Relaxed structures: Pnma Ni2Si(001) on Pm-3n Mo3Ge(100)

4 cells of Ni2Si(001) on 3 of Mo3Ge(100), with [100] along [010]; the film is strained by +0.4% and +0.0% in the plane and +0.1% along its normal. The learned potential PET-MAD placed the film on the substrate, for up to three pairs of terminations. DFT then relaxed up to 6 Å on each side of the interface, with the rest of the substrate held and the rest of the film rigid, and the same atoms of each slab alone.

The interface (15 Ge, 45 Mo, 64 Ni and 32 Si atoms), relaxed in r2SCAN+rVV10:
156
Lattice="4.9318 0 0 0 14.7953 0 0 0 38.4" pbc="T T F"
Ge 2.466 2.467 6.718
Ge 2.466 7.399 6.718
Ge 2.466 12.331 6.718
Mo 3.692 0.001 6.93
Mo 1.244 4.929 6.934
Mo 3.692 4.933 6.93
Mo 1.244 9.861 6.934
Mo 3.692 9.865 6.93
Mo 1.244 14.793 6.934
Mo 0.002 2.466 7.724
Mo 0.002 7.397 7.724
Mo 0.002 12.329 7.724
Mo 2.467 1.24 9.148
Mo 2.467 3.698 9.148
Mo 2.467 6.171 9.148
Mo 2.467 8.629 9.148
Mo 2.467 11.103 9.148
Mo 2.467 13.561 9.148
Ge 0.002 0.001 9.208
Ge 0.002 4.932 9.208
Ge 0.002 9.864 9.208
Mo 0 2.466 10.282
Mo 0 7.398 10.282
Mo 0 12.33 10.282
Mo 1.233 0 11.565
Mo 3.699 0 11.565
Ge 2.466 2.466 11.565
Mo 1.233 4.932 11.565
Mo 3.699 4.932 11.565
Ge 2.466 7.398 11.565
Mo 1.233 9.864 11.565
Mo 3.699 9.864 11.565
Ge 2.466 12.329 11.565
Mo 0.004 2.466 12.783
Mo 4.928 7.4 12.766
Mo 4.928 12.327 12.766
Mo 2.469 1.237 14.05
Mo 2.469 3.695 14.05
Ge 0.009 4.939 14.012
Mo 2.468 6.159 13.998
Mo 2.464 8.637 14.007
Ge 0.009 9.864 14.042
Mo 2.465 11.09 14.007
Mo 2.468 13.569 13.998
Ge 0.009 14.789 14.012
Mo 4.931 2.466 15.246
Mo 0.004 7.417 15.242
Mo 0.004 12.311 15.242
Ge 2.475 7.374 16.388
Ge 2.474 12.354 16.388
Ge 2.468 2.466 16.547
Mo 1.224 4.98 16.479
Mo 3.739 4.97 16.453
Mo 3.679 9.864 16.47
Mo 1.224 14.748 16.478
Mo 3.74 14.757 16.454
Mo 1.186 9.864 16.558
Mo 0.009 2.466 17.678
Mo 0.044 7.595 17.696
Mo 0.044 12.132 17.696
Ni 2.506 0.906 18.515
Ni 2.506 4.026 18.515
Ni 2.484 8.162 18.54
Ni 2.484 11.566 18.54
Si 3.506 6.027 18.996
Si 3.506 13.701 18.996
Si 3.856 9.864 19.054
Ni 1.187 6.115 19.433
Ni 1.187 13.612 19.433
Ni 1.054 9.864 19.468
Si 3.571 2.466 19.733
Ni 1.075 2.466 19.846
Ni 4.319 7.931 20.278
Ni 4.319 11.797 20.278
Ni 4.391 0.518 20.374
Ni 4.391 4.415 20.374
Si 1.626 7.998 20.711
Si 1.626 11.73 20.711
Si 1.735 0.581 20.795
Si 1.734 4.352 20.795
Ni 2.932 9.864 21.308
Ni 2.929 6.187 21.411
Ni 2.93 13.542 21.411
Ni 2.806 2.467 21.743
Ni 0.466 6.189 21.989
Ni 0.464 9.864 21.985
Ni 0.466 13.54 21.99
Ni 0.361 2.466 22.155
Si 4.145 8.032 22.603
Si 4.145 11.695 22.603
Si 4.117 0.582 22.688
Si 4.117 4.35 22.689
Ni 1.88 8.022 23.014
Ni 1.88 11.708 23.014
Ni 1.843 0.573 23.067
Ni 1.843 4.362 23.067
Ni 3.566 6.197 23.887
Ni 3.557 9.863 23.858
Ni 3.566 13.529 23.887
Ni 3.566 2.465 23.976
Si 1.282 2.467 24.257
Si 1.282 6.166 24.257
Si 1.282 9.865 24.257
Si 1.282 13.564 24.257
Ni 0.051 0.612 24.908
Ni 0.051 4.311 24.908
Ni 0.051 8.01 24.908
Ni 0.051 11.709 24.908
Ni 2.515 0.615 25.516
Ni 2.515 4.313 25.516
Ni 2.515 8.012 25.516
Ni 2.515 11.711 25.516
Si 3.745 2.469 26.168
Si 3.745 6.168 26.168
Si 3.745 9.867 26.168
Si 3.745 13.565 26.168
Ni 1.102 2.451 26.542
Ni 1.102 6.15 26.542
Ni 1.102 9.849 26.542
Ni 1.102 13.548 26.542
Ni 4.378 0.613 27.375
Ni 4.378 4.312 27.375
Ni 4.378 8.011 27.375
Ni 4.378 11.71 27.375
Si 1.736 0.607 27.767
Si 1.736 4.306 27.767
Si 1.736 8.005 27.767
Si 1.736 11.703 27.767
Ni 2.973 2.459 28.407
Ni 2.973 6.158 28.407
Ni 2.973 9.857 28.407
Ni 2.973 13.556 28.407
Ni 0.516 2.458 28.956
Ni 0.516 6.156 28.956
Ni 0.516 9.855 28.956
Ni 0.516 13.554 28.956
Si 4.187 0.61 29.646
Si 4.187 4.309 29.646
Si 4.187 8.007 29.646
Si 4.187 11.706 29.646
Ni 1.956 0.609 30.069
Ni 1.956 4.308 30.069
Ni 1.956 8.007 30.069
Ni 1.956 11.706 30.069
Ni 3.548 2.459 30.864
Ni 3.548 6.158 30.864
Ni 3.548 9.856 30.864
Ni 3.548 13.555 30.864
Si 1.23 2.46 31.24
Si 1.23 6.159 31.24
Si 1.23 9.857 31.24
Si 1.23 13.556 31.24
Ni 0.059 0.611 31.72
Ni 0.059 4.309 31.72
Ni 0.059 8.008 31.72
Ni 0.059 11.707 31.72

The strained slab of Pnma Ni2Si(001) alone (64 Ni and 32 Si atoms), relaxed in r2SCAN+rVV10:
96
Lattice="4.9318 0 0 0 14.7953 0 0 0 26.88" pbc="T T F"
Ni 2.433 0.618 6.934
Ni 2.433 4.317 6.934
Ni 2.433 8.015 6.934
Ni 2.433 11.714 6.934
Si 3.637 2.467 7.371
Si 3.638 6.166 7.371
Si 3.638 9.865 7.371
Si 3.637 13.564 7.371
Ni 0.994 2.467 7.786
Ni 0.995 6.166 7.787
Ni 0.995 9.864 7.787
Ni 0.994 13.563 7.786
Ni 4.336 0.618 8.576
Ni 4.336 4.316 8.576
Ni 4.336 8.015 8.576
Ni 4.336 11.714 8.576
Si 1.628 0.617 9.002
Si 1.628 4.316 9.002
Si 1.628 8.015 9.002
Si 1.628 11.714 9.002
Ni 2.906 2.467 9.663
Ni 2.906 6.166 9.663
Ni 2.906 9.865 9.663
Ni 2.906 13.563 9.663
Ni 0.425 2.467 10.254
Ni 0.425 6.166 10.254
Ni 0.425 9.865 10.254
Ni 0.425 13.564 10.254
Si 4.091 0.617 10.872
Si 4.09 4.316 10.872
Si 4.091 8.015 10.872
Si 4.09 11.714 10.872
Ni 1.829 0.618 11.267
Ni 1.829 4.317 11.267
Ni 1.829 8.016 11.267
Ni 1.829 11.715 11.267
Ni 3.506 2.466 12.115
Ni 3.506 6.165 12.116
Ni 3.506 9.864 12.116
Ni 3.506 13.562 12.116
Si 1.226 2.468 12.48
Si 1.226 6.167 12.48
Si 1.226 9.865 12.48
Si 1.226 13.564 12.48
Ni 4.927 0.613 13.131
Ni 4.927 4.312 13.131
Ni 4.927 8.01 13.131
Ni 4.927 11.709 13.131
Ni 2.459 0.615 13.739
Ni 2.459 4.314 13.739
Ni 2.459 8.013 13.739
Ni 2.459 11.711 13.739
Si 3.689 2.469 14.391
Si 3.689 6.168 14.391
Si 3.689 9.867 14.391
Si 3.689 13.566 14.391
Ni 1.046 2.452 14.765
Ni 1.046 6.151 14.765
Ni 1.046 9.85 14.765
Ni 1.046 13.548 14.765
Ni 4.322 0.613 15.598
Ni 4.322 4.312 15.598
Ni 4.322 8.011 15.598
Ni 4.322 11.71 15.598
Si 1.68 0.607 15.99
Si 1.68 4.306 15.99
Si 1.68 8.005 15.99
Si 1.68 11.704 15.99
Ni 2.917 2.46 16.63
Ni 2.917 6.158 16.63
Ni 2.917 9.857 16.63
Ni 2.917 13.556 16.63
Ni 0.46 2.458 17.179
Ni 0.46 6.157 17.179
Ni 0.46 9.856 17.179
Ni 0.46 13.554 17.179
Si 4.131 0.61 17.869
Si 4.131 4.309 17.869
Si 4.131 8.008 17.869
Si 4.131 11.707 17.869
Ni 1.9 0.61 18.292
Ni 1.9 4.308 18.292
Ni 1.9 8.007 18.292
Ni 1.9 11.706 18.292
Ni 3.492 2.459 19.087
Ni 3.492 6.158 19.087
Ni 3.492 9.857 19.087
Ni 3.492 13.556 19.087
Si 1.175 2.46 19.463
Si 1.175 6.159 19.463
Si 1.175 9.858 19.463
Si 1.175 13.557 19.463
Ni 0.003 0.611 19.943
Ni 0.003 4.31 19.943
Ni 0.003 8.009 19.943
Ni 0.003 11.707 19.943

The interface (15 Ge, 45 Mo, 64 Ni and 32 Si atoms), relaxed in r2SCAN+rVV10:
156
Lattice="4.9318 0 0 0 14.7953 0 0 0 38.4" pbc="T T F"
Ge 2.466 2.467 6.722
Ge 2.466 7.399 6.722
Ge 2.466 12.331 6.722
Mo 3.692 0.001 6.933
Mo 1.244 4.929 6.937
Mo 3.692 4.933 6.933
Mo 1.244 9.861 6.937
Mo 3.692 9.865 6.933
Mo 1.244 14.793 6.937
Mo 0.002 2.466 7.727
Mo 0.002 7.397 7.727
Mo 0.002 12.329 7.727
Ge 0.002 0.001 9.211
Mo 2.467 1.24 9.151
Mo 2.467 3.698 9.152
Ge 0.002 4.932 9.211
Mo 2.467 6.171 9.151
Mo 2.467 8.629 9.152
Ge 0.002 9.864 9.211
Mo 2.467 11.103 9.151
Mo 2.467 13.561 9.152
Mo 0 2.466 10.285
Mo 0 7.398 10.285
Mo 0 12.33 10.285
Mo 1.233 0 11.568
Mo 3.699 0 11.568
Ge 2.466 2.466 11.568
Mo 1.233 4.932 11.568
Mo 3.699 4.932 11.568
Ge 2.466 7.398 11.568
Mo 1.233 9.864 11.568
Mo 3.699 9.864 11.568
Ge 2.466 12.329 11.568
Mo 0.001 7.397 12.749
Mo 4.926 2.453 12.783
Mo 0 12.337 12.803
Mo 2.456 1.234 14.036
Mo 2.467 3.683 14.033
Ge 4.928 4.918 14.011
Mo 2.471 6.159 14.013
Mo 2.474 8.615 14.014
Ge 4.913 9.89 13.993
Mo 2.467 11.112 14.032
Mo 2.455 13.563 14.04
Ge 4.916 14.776 14.029
Mo 0.014 7.397 15.165
Mo 4.924 2.452 15.252
Mo 4.904 12.347 15.347
Mo 1.28 9.844 16.31
Mo 1.235 4.924 16.416
Mo 3.727 9.876 16.44
Mo 1.188 0.014 16.46
Mo 3.707 4.935 16.475
Ge 2.501 7.353 16.538
Ge 2.43 12.374 16.533
Mo 3.666 14.785 16.508
Ge 2.502 2.454 16.561
Mo 0.049 7.268 17.57
Mo 0.083 2.521 17.725
Mo 4.867 12.417 17.878
Ni 2.364 3.95 18.518
Si 0.392 9.961 18.522
Ni 2.297 0.938 18.592
Ni 2.343 8.5 18.628
Ni 2.245 11.371 18.609
Si 4.91 0.331 18.884
Si 0.129 4.729 18.903
Ni 3.38 6.094 19.567
Si 4.508 8.068 19.667
Ni 3.526 13.557 19.684
Ni 3.725 2.479 19.916
Ni 3.682 10.108 20.013
Ni 1.135 13.643 20.222
Ni 1.191 2.531 20.297
Ni 1.01 6.371 20.389
Ni 1.189 9.945 20.596
Si 2.424 0.693 20.911
Si 2.36 4.406 20.858
Si 2.401 8.103 21.009
Si 2.407 11.866 20.95
Ni 4.725 0.678 21.303
Ni 4.682 4.399 21.29
Ni 4.717 11.906 21.36
Ni 4.626 8.165 21.742
Ni 2.971 2.578 22.236
Ni 2.959 6.224 22.186
Ni 2.999 13.704 22.205
Ni 2.961 10.016 22.324
Si 0.31 2.564 22.559
Si 0.322 6.21 22.646
Si 0.349 13.704 22.602
Si 0.294 10.093 22.701
Ni 1.585 0.745 23.236
Ni 1.579 4.394 23.234
Ni 1.585 8.12 23.298
Ni 1.595 11.899 23.26
Ni 4.047 4.442 23.848
Ni 4.053 0.75 23.851
Ni 4.052 11.856 23.884
Ni 4.009 8.135 23.999
Si 2.809 2.59 24.53
Si 2.809 6.289 24.53
Si 2.809 9.988 24.53
Si 2.809 13.687 24.53
Ni 0.522 2.607 24.905
Ni 0.522 6.306 24.905
Ni 0.522 10.004 24.905
Ni 0.522 13.703 24.905
Ni 2.181 0.755 25.746
Ni 2.181 4.454 25.746
Ni 2.181 8.153 25.746
Ni 2.181 11.852 25.746
Si 4.826 0.773 26.121
Si 4.826 4.471 26.121
Si 4.826 8.17 26.121
Si 4.826 11.869 26.121
Ni 3.595 2.616 26.772
Ni 3.595 6.315 26.772
Ni 3.595 10.014 26.772
Ni 3.595 13.713 26.772
Ni 1.133 2.616 27.336
Ni 1.133 6.315 27.336
Ni 1.133 10.014 27.336
Ni 1.133 13.713 27.336
Si 2.334 0.768 28.055
Si 2.334 4.467 28.055
Si 2.334 8.166 28.055
Si 2.334 11.864 28.055
Ni 4.656 0.769 28.381
Ni 4.656 4.467 28.381
Ni 4.656 8.166 28.381
Ni 4.656 11.865 28.381
Ni 2.98 2.618 29.215
Ni 2.98 6.317 29.215
Ni 2.98 10.015 29.215
Ni 2.98 13.714 29.215
Si 0.4 2.619 29.553
Si 0.4 6.317 29.553
Si 0.4 10.016 29.553
Si 0.4 13.715 29.553
Ni 1.618 0.769 30.417
Ni 1.618 4.468 30.417
Ni 1.618 8.167 30.417
Ni 1.618 11.866 30.417
Ni 4.044 0.769 30.783
Ni 4.044 4.468 30.783
Ni 4.044 8.166 30.783
Ni 4.044 11.865 30.783
Si 2.832 2.618 31.511
Si 2.832 6.317 31.511
Si 2.832 10.016 31.511
Si 2.832 13.715 31.511
Ni 0.477 2.618 31.718
Ni 0.477 6.317 31.718
Ni 0.477 10.015 31.718
Ni 0.477 13.714 31.718

The strained slab of Pnma Ni2Si(001) alone (64 Ni and 32 Si atoms), relaxed in r2SCAN+rVV10:
96
Lattice="4.9318 0 0 0 14.7953 0 0 0 25.92" pbc="T T F"
Ni 2.16 0.743 6.548
Ni 2.16 4.443 6.548
Ni 2.161 8.141 6.548
Ni 2.161 11.84 6.548
Si 4.758 0.743 6.771
Si 4.758 4.442 6.771
Si 4.758 8.141 6.771
Si 4.758 11.84 6.771
Ni 3.543 2.593 7.467
Ni 3.544 6.292 7.467
Ni 3.544 9.991 7.467
Ni 3.544 13.689 7.467
Ni 1.039 2.592 7.856
Ni 1.04 6.291 7.858
Ni 1.04 9.99 7.857
Ni 1.04 13.689 7.859
Si 2.317 0.744 8.712
Si 2.317 4.441 8.712
Si 2.317 8.141 8.712
Si 2.317 11.839 8.712
Ni 4.652 0.744 9.072
Ni 4.652 4.442 9.072
Ni 4.652 8.141 9.072
Ni 4.652 11.839 9.072
Ni 2.986 2.592 9.885
Ni 2.986 6.291 9.885
Ni 2.986 9.99 9.885
Ni 2.985 13.689 9.885
Si 0.347 2.593 10.246
Si 0.346 6.292 10.247
Si 0.346 9.991 10.246
Si 0.346 13.69 10.247
Ni 1.567 0.744 10.914
Ni 1.567 4.443 10.914
Ni 1.566 8.142 10.914
Ni 1.566 11.841 10.914
Ni 4.035 0.742 11.532
Ni 4.035 4.441 11.532
Ni 4.035 8.139 11.532
Ni 4.035 11.838 11.532
Si 2.809 2.586 12.167
Si 2.809 6.285 12.167
Si 2.809 9.984 12.167
Si 2.809 13.683 12.167
Ni 0.522 2.603 12.543
Ni 0.522 6.302 12.543
Ni 0.522 10.001 12.543
Ni 0.522 13.699 12.543
Ni 2.181 0.751 13.383
Ni 2.181 4.45 13.383
Ni 2.181 8.149 13.383
Ni 2.181 11.848 13.383
Si 4.826 0.769 13.759
Si 4.826 4.468 13.759
Si 4.826 8.166 13.759
Si 4.826 11.865 13.759
Ni 3.595 2.613 14.41
Ni 3.595 6.311 14.41
Ni 3.595 10.01 14.41
Ni 3.595 13.709 14.41
Ni 1.134 2.613 14.973
Ni 1.134 6.311 14.973
Ni 1.134 10.01 14.973
Ni 1.134 13.709 14.973
Si 2.334 0.764 15.693
Si 2.334 4.463 15.693
Si 2.334 8.162 15.693
Si 2.334 11.861 15.693
Ni 4.656 0.765 16.019
Ni 4.656 4.463 16.019
Ni 4.656 8.162 16.019
Ni 4.656 11.861 16.019
Ni 2.981 2.614 16.852
Ni 2.981 6.313 16.852
Ni 2.981 10.011 16.852
Ni 2.981 13.71 16.852
Si 0.4 2.615 17.19
Si 0.4 6.314 17.19
Si 0.4 10.012 17.19
Si 0.4 13.711 17.19
Ni 1.618 0.765 18.055
Ni 1.618 4.464 18.055
Ni 1.618 8.163 18.055
Ni 1.618 11.862 18.055
Ni 4.044 0.765 18.421
Ni 4.044 4.464 18.421
Ni 4.044 8.163 18.421
Ni 4.044 11.861 18.421
Si 2.833 2.614 19.148
Si 2.833 6.313 19.148
Si 2.833 10.012 19.148
Si 2.833 13.711 19.148
Ni 0.477 2.614 19.356
Ni 0.477 6.313 19.356
Ni 0.477 10.011 19.356
Ni 0.477 13.71 19.356

The interface (15 Ge, 45 Mo, 64 Ni and 32 Si atoms), relaxed in r2SCAN+rVV10:
156
Lattice="4.9318 0 0 0 14.7953 0 0 0 38.4" pbc="T T F"
Ge 2.466 2.467 6.772
Ge 2.466 7.399 6.772
Ge 2.466 12.331 6.772
Mo 3.692 0.001 6.984
Mo 1.244 4.929 6.988
Mo 3.692 4.933 6.984
Mo 1.244 9.861 6.988
Mo 3.692 9.865 6.984
Mo 1.244 14.793 6.988
Mo 0.002 2.466 7.778
Mo 0.002 7.397 7.778
Mo 0.002 12.329 7.778
Mo 2.467 1.24 9.202
Mo 2.467 3.698 9.203
Mo 2.467 6.171 9.202
Mo 2.467 8.629 9.203
Mo 2.467 11.103 9.202
Mo 2.467 13.561 9.203
Ge 0.002 0.001 9.262
Ge 0.002 4.932 9.262
Ge 0.002 9.864 9.262
Mo 0 2.466 10.336
Mo 0 7.398 10.336
Mo 0 12.33 10.336
Mo 1.233 0 11.619
Mo 3.699 0 11.619
Ge 2.466 2.466 11.619
Mo 1.233 4.932 11.619
Mo 3.699 4.932 11.619
Ge 2.466 7.398 11.619
Mo 1.233 9.864 11.619
Mo 3.699 9.864 11.619
Ge 2.466 12.329 11.619
Mo 0 12.329 12.798
Mo 0.004 2.481 12.925
Mo 0.005 7.382 12.924
Ge 4.907 0.028 14.041
Mo 2.457 1.212 14.04
Mo 2.458 8.65 14.04
Ge 4.908 9.835 14.041
Mo 2.475 11.117 14.026
Mo 2.475 13.54 14.026
Mo 2.438 3.697 14.06
Ge 4.898 4.931 14.072
Mo 2.438 6.167 14.06
Mo 4.913 12.329 15.224
Mo 4.917 2.443 15.468
Mo 4.918 7.419 15.467
Ge 2.525 2.456 16.436
Ge 2.526 7.405 16.438
Mo 1.245 10.048 16.363
Mo 1.245 14.609 16.362
Mo 3.723 0.024 16.53
Mo 1.11 4.933 16.472
Mo 3.584 4.93 16.475
Mo 3.723 9.839 16.525
Ge 2.678 12.329 16.596
Mo 0.401 12.328 17.739
Mo 0.993 1.501 18.168
Mo 0.989 8.353 18.166
Si 4.651 3.555 18.396
Si 4.648 6.297 18.403
Ni 2.206 3.698 18.565
Ni 2.205 6.158 18.573
Ni 3.491 1.602 18.945
Ni 3.489 8.256 18.925
Ni 2.15 10.531 18.9
Ni 2.149 14.114 18.902
Si 4.46 10.309 18.963
Si 4.458 14.343 18.969
Ni 3.796 4.921 19.979
Ni 3.873 12.321 19.968
Si 1.595 12.318 20.227
Si 1.392 4.922 20.32
Si 1.885 1.182 20.421
Si 1.894 8.656 20.417
Ni 0.306 2.891 20.672
Ni 0.308 6.954 20.671
Ni 0.473 10.466 20.991
Ni 0.472 14.163 20.995
Ni 2.781 3.092 21.439
Ni 2.784 6.745 21.444
Ni 2.917 10.487 21.517
Ni 2.916 14.148 21.52
Si 4.085 1.249 22.066
Si 4.084 8.591 22.069
Si 4.134 4.918 22.167
Si 4.192 12.316 22.22
Ni 1.461 1.217 22.572
Ni 1.477 4.918 22.571
Ni 1.462 8.621 22.569
Ni 1.518 12.316 22.554
Ni 4.742 3.062 23.321
Ni 4.742 6.775 23.32
Ni 4.729 10.434 23.38
Ni 4.728 14.2 23.381
Si 2.103 3.064 23.751
Si 2.102 6.775 23.751
Si 2.082 10.463 23.766
Si 2.081 14.169 23.767
Ni 3.332 1.221 24.399
Ni 3.332 4.92 24.399
Ni 3.332 8.619 24.399
Ni 3.332 12.318 24.399
Ni 0.867 1.22 25.004
Ni 0.867 4.918 25.004
Ni 0.867 8.617 25.004
Ni 0.867 12.316 25.004
Si 4.566 3.064 25.657
Si 4.566 6.762 25.657
Si 4.566 10.461 25.657
Si 4.566 14.16 25.657
Ni 2.28 3.08 26.032
Ni 2.28 6.779 26.032
Ni 2.28 10.478 26.032
Ni 2.28 14.177 26.032
Ni 3.925 1.22 26.861
Ni 3.925 4.919 26.861
Ni 3.925 8.617 26.861
Ni 3.925 12.316 26.861
Si 1.635 1.228 27.224
Si 1.635 4.927 27.224
Si 1.635 8.626 27.224
Si 1.635 12.325 27.224
Ni 0.381 3.074 27.9
Ni 0.381 6.773 27.9
Ni 0.381 10.472 27.9
Ni 0.381 14.17 27.9
Ni 2.849 3.075 28.495
Ni 2.849 6.773 28.495
Ni 2.849 10.472 28.495
Ni 2.849 14.171 28.495
Si 4.1 1.226 29.138
Si 4.1 4.925 29.138
Si 4.1 8.624 29.138
Si 4.1 12.322 29.138
Ni 1.432 1.225 29.449
Ni 1.432 4.924 29.449
Ni 1.432 8.623 29.449
Ni 1.432 12.322 29.449
Ni 4.675 3.076 30.384
Ni 4.675 6.775 30.384
Ni 4.675 10.474 30.384
Ni 4.675 14.172 30.384
Si 1.991 3.076 30.927
Si 1.991 6.775 30.927
Si 1.991 10.474 30.927
Si 1.991 14.173 30.927
Ni 3.268 1.226 31.234
Ni 3.268 4.925 31.234
Ni 3.268 8.624 31.234
Ni 3.268 12.323 31.234
Ni 0.763 1.228 31.699
Ni 0.763 4.926 31.699
Ni 0.763 8.625 31.699
Ni 0.763 12.324 31.699

The strained slab of Pnma Ni2Si(001) alone (64 Ni and 32 Si atoms), relaxed in r2SCAN+rVV10:
96
Lattice="4.9318 0 0 0 14.7953 0 0 0 25.92" pbc="T T F"
Si 4.707 3.064 6.478
Si 4.707 6.763 6.478
Si 4.707 10.462 6.478
Si 4.707 14.161 6.478
Ni 2.276 3.064 6.803
Ni 2.276 6.763 6.803
Ni 2.276 10.462 6.803
Ni 2.276 14.161 6.803
Ni 3.912 1.215 7.563
Ni 3.912 4.914 7.563
Ni 3.912 8.613 7.563
Ni 3.912 12.312 7.563
Si 1.622 1.215 7.896
Si 1.622 4.914 7.896
Si 1.622 8.613 7.896
Si 1.622 12.311 7.896
Ni 0.455 3.064 8.651
Ni 0.455 6.763 8.651
Ni 0.455 10.462 8.651
Ni 0.455 14.161 8.651
Ni 2.936 3.064 9.233
Ni 2.936 6.763 9.233
Ni 2.936 10.462 9.233
Ni 2.936 14.161 9.233
Si 4.181 1.215 9.855
Si 4.181 4.913 9.855
Si 4.181 8.612 9.855
Si 4.181 12.311 9.855
Ni 1.53 1.215 10.214
Ni 1.53 4.914 10.214
Ni 1.53 8.612 10.214
Ni 1.53 12.311 10.214
Ni 4.775 3.064 11.092
Ni 4.775 6.763 11.092
Ni 4.775 10.462 11.092
Ni 4.775 14.16 11.092
Si 2.11 3.064 11.449
Si 2.11 6.763 11.449
Si 2.11 10.462 11.449
Si 2.11 14.161 11.449
Ni 3.357 1.216 12.098
Ni 3.357 4.915 12.098
Ni 3.357 8.614 12.098
Ni 3.357 12.312 12.098
Ni 0.892 1.215 12.704
Ni 0.892 4.913 12.704
Ni 0.892 8.612 12.704
Ni 0.892 12.311 12.704
Si 4.591 3.059 13.357
Si 4.591 6.757 13.357
Si 4.591 10.456 13.357
Si 4.591 14.155 13.357
Ni 2.304 3.075 13.732
Ni 2.304 6.774 13.732
Ni 2.304 10.473 13.732
Ni 2.304 14.172 13.732
Ni 3.949 1.215 14.561
Ni 3.949 4.914 14.561
Ni 3.949 8.612 14.561
Ni 3.949 12.311 14.561
Si 1.659 1.223 14.923
Si 1.659 4.922 14.923
Si 1.659 8.621 14.923
Si 1.659 12.319 14.923
Ni 0.405 3.069 15.6
Ni 0.405 6.768 15.6
Ni 0.405 10.466 15.6
Ni 0.405 14.165 15.6
Ni 2.873 3.07 16.194
Ni 2.873 6.768 16.194
Ni 2.873 10.467 16.194
Ni 2.873 14.166 16.194
Si 4.125 1.221 16.837
Si 4.125 4.92 16.837
Si 4.125 8.619 16.837
Si 4.125 12.317 16.837
Ni 1.456 1.22 17.148
Ni 1.456 4.919 17.148
Ni 1.456 8.618 17.148
Ni 1.456 12.316 17.148
Ni 4.699 3.071 18.084
Ni 4.699 6.77 18.084
Ni 4.699 10.469 18.084
Ni 4.699 14.167 18.084
Si 2.016 3.071 18.627
Si 2.016 6.77 18.627
Si 2.016 10.469 18.627
Si 2.016 14.168 18.627
Ni 3.292 1.221 18.934
Ni 3.292 4.92 18.934
Ni 3.292 8.619 18.934
Ni 3.292 12.318 18.934
Ni 0.788 1.222 19.399
Ni 0.788 4.921 19.399
Ni 0.788 8.62 19.399
Ni 0.788 12.319 19.399
